Relaxed structures: Pnma Sb2S3(101) on P4mm PbTiO3(100)

1 cell of Sb2S3(101) on 4 of PbTiO3(100), with [010] along [010]; the film is strained by +3.1% and +1.5% in the plane and −1.4% along its normal. The learned potential PET-MAD placed the film on the substrate, for up to three pairs of terminations. DFT then relaxed up to 6 Å on each side of the interface, with the rest of the substrate held and the rest of the film rigid, and the same atoms of each slab alone.

The strained slab of Pnma Sb2S3(101) alone (36 S and 24 Sb atoms), relaxed in r2SCAN+rVV10:
60
Lattice="3.8953 0 0 0 16.5318 0 0 0 38.4" pbc="T T F"
S 3.189 12.519 6.94
S 1.241 15.361 8.182
Sb 1.241 12.868 8.495
S 1.243 2.43 8.694
Sb 3.19 4.024 8.942
Sb 3.189 16.164 9.834
S 1.242 6.471 9.908
Sb 3.187 8.479 10.381
S 3.188 13.926 10.834
S 1.242 10.174 11.123
S 3.192 3.826 11.406
S 1.24 0.132 11.888
Sb 1.24 5.553 12.183
S 3.192 7.557 12.643
Sb 1.24 14.371 12.781
Sb 1.243 9.923 13.642
S 3.192 11.563 13.764
Sb 3.191 1.135 14.112
S 3.188 15.149 14.466
S 3.187 4.327 14.753
S 1.241 1.292 15.748
S 1.248 7.009 16.025
Sb 1.24 4.498 16.388
S 1.236 10.6 16.744
Sb 3.189 12.238 16.867
Sb 3.196 7.751 17.736
S 1.24 14.568 17.813
Sb 3.192 0.069 18.296
S 3.186 5.472 18.652
S 1.247 1.762 19.053
S 3.187 11.97 19.361
S 1.243 8.238 19.75
Sb 1.24 13.667 20.104
S 3.188 15.704 20.585
Sb 1.236 5.961 20.672
Sb 1.243 1.495 21.546
S 3.192 3.135 21.667
Sb 3.191 9.239 22.015
S 3.188 6.721 22.37
S 3.187 12.43 22.656
S 1.241 9.395 23.651
S 1.248 15.112 23.929
Sb 1.24 12.601 24.292
S 1.236 2.171 24.647
Sb 3.189 3.809 24.77
Sb 3.196 15.876 25.611
S 1.241 6.152 25.765
Sb 3.183 8.154 26.23
S 3.193 13.576 26.48
S 1.243 9.885 26.993
S 3.186 3.557 27.293
S 1.249 16.311 27.551
Sb 1.234 5.24 28.033
S 3.187 7.248 28.506
Sb 1.245 14.072 28.548
Sb 1.24 9.688 29.453
S 3.189 11.277 29.716
Sb 3.196 0.837 29.867
S 3.194 14.876 30.199
S 1.248 1.208 31.412

The interface (60 O, 20 Pb, 36 S, 24 Sb and 20 Ti atoms), relaxed in r2SCAN+rVV10:
160
Lattice="3.8953 0 0 0 16.5318 0 0 0 57.6" pbc="T T F"
O 0.003 2.51 6.907
O 0.003 6.643 6.907
O 0.003 10.776 6.907
O 0.003 14.909 6.907
O 1.948 0.468 7.018
O 1.948 4.601 7.018
O 1.948 8.734 7.018
O 1.948 12.867 7.018
Ti 1.946 2.236 7.096
Ti 1.946 6.369 7.096
Ti 1.946 10.502 7.096
Ti 1.946 14.635 7.096
Pb 0 0.076 8.761
Pb 0 4.209 8.761
Pb 0 8.342 8.761
Pb 0 12.475 8.761
O 1.948 2.512 8.906
O 1.948 6.645 8.906
O 1.948 10.778 8.906
O 1.948 14.911 8.906
O 1.946 0.462 10.871
Ti 1.941 2.227 10.891
O 0.001 2.549 10.868
O 1.946 4.594 10.871
Ti 1.941 6.36 10.891
O 0.001 6.682 10.868
O 1.946 8.727 10.871
Ti 1.941 10.492 10.891
O 0.001 10.815 10.868
O 1.946 12.86 10.871
Ti 1.941 14.626 10.891
O 0.001 14.948 10.868
Pb 0 0.016 12.805
O 1.948 2.542 12.805
Pb 0 4.149 12.805
O 1.948 6.676 12.805
Pb 0 8.282 12.805
O 1.948 10.808 12.805
Pb 0 12.415 12.805
O 1.948 14.941 12.805
O 1.948 0.443 14.752
Ti 1.948 2.231 14.752
O 0 2.542 14.752
O 1.948 4.576 14.752
Ti 1.948 6.364 14.752
O 0 6.676 14.752
O 1.948 8.709 14.752
Ti 1.948 10.496 14.752
O 0 10.808 14.752
O 1.948 12.842 14.752
Ti 1.948 14.629 14.752
O 0 14.941 14.752
Pb 0 0.016 16.7
O 1.948 2.542 16.7
Pb 0 4.149 16.7
O 1.948 6.676 16.7
Pb 0 8.282 16.7
O 1.948 10.808 16.7
Pb 0 12.415 16.7
O 1.948 14.941 16.7
O 1.948 0.443 18.648
Ti 1.948 2.231 18.648
O 0 2.542 18.648
O 1.948 4.576 18.648
Ti 1.948 6.364 18.648
O 0 6.676 18.648
O 1.948 8.709 18.648
Ti 1.948 10.496 18.648
O 0 10.808 18.648
O 1.948 12.842 18.648
Ti 1.948 14.629 18.648
O 0 14.941 18.648
Pb 3.892 16.52 20.549
O 1.958 2.547 20.578
Pb 0.007 4.121 20.564
O 1.948 6.7 20.585
Pb 0 8.262 20.563
O 1.945 10.807 20.599
Pb 3.89 12.381 20.559
O 1.949 14.943 20.577
O 0.018 2.555 22.538
O 1.952 4.561 22.542
O 0.001 6.71 22.549
O 0 14.93 22.518
O 1.966 0.418 22.567
Ti 1.963 2.211 22.569
Ti 1.951 6.335 22.575
O 1.947 8.711 22.613
Ti 1.94 10.488 22.617
O 3.89 10.845 22.586
O 1.952 12.812 22.589
Ti 1.941 14.598 22.573
O 1.982 2.579 24.412
Pb 0.038 3.957 24.442
O 1.948 6.682 24.432
Pb 3.893 8.06 24.436
Pb 3.867 12.267 24.415
O 1.946 14.95 24.425
Pb 3.865 16.364 24.367
O 1.938 10.858 24.486
S 0.156 1.916 26.894
S 2.116 5.055 27.504
S 2.149 8.755 27.812
Sb 0.209 10.362 27.974
Sb 2.11 2.632 28.315
S 2.146 12.93 29.026
Sb 0.163 6.042 29.067
Sb 0.209 14.887 29.566
S 0.168 3.888 30.244
S 2.145 0.054 30.387
S 0.199 10.244 30.463
S 2.121 6.64 31.125
Sb 2.152 11.96 31.284
S 0.197 13.932 31.813
Sb 2.128 4.382 32.115
Sb 2.128 16.479 32.909
S 0.181 1.587 33.03
Sb 0.181 7.691 33.379
S 0.178 5.173 33.733
S 0.177 10.883 34.019
S 2.126 7.847 35.014
S 2.133 13.564 35.292
Sb 2.125 11.053 35.655
S 2.121 0.624 36.01
Sb 0.178 2.262 36.133
Sb 0.186 14.307 37.003
S 2.125 4.592 37.079
Sb 0.181 6.625 37.562
S 0.176 12.027 37.918
S 2.132 8.317 38.32
S 0.176 1.994 38.627
S 2.128 14.793 39.017
Sb 2.125 3.691 39.371
S 0.177 5.728 39.851
Sb 2.121 12.516 39.938
Sb 2.128 8.05 40.812
S 0.181 9.69 40.934
Sb 0.181 15.794 41.282
S 0.178 13.276 41.636
S 0.177 2.454 41.923
S 2.126 15.95 42.918
S 2.133 5.136 43.195
Sb 2.125 2.625 43.558
S 2.121 8.727 43.914
Sb 0.178 10.365 44.037
Sb 0.185 5.9 44.877
S 2.126 12.707 45.032
Sb 0.173 14.71 45.497
S 0.182 3.6 45.746
S 2.128 16.44 46.26
S 0.175 10.112 46.559
S 2.134 6.334 46.817
Sb 2.119 11.796 47.3
Sb 2.13 4.096 47.814
S 0.176 13.803 47.773
Sb 2.125 16.244 48.719
S 0.179 1.301 48.983
Sb 0.186 7.393 49.133
S 0.184 4.899 49.465
S 2.133 7.764 50.678
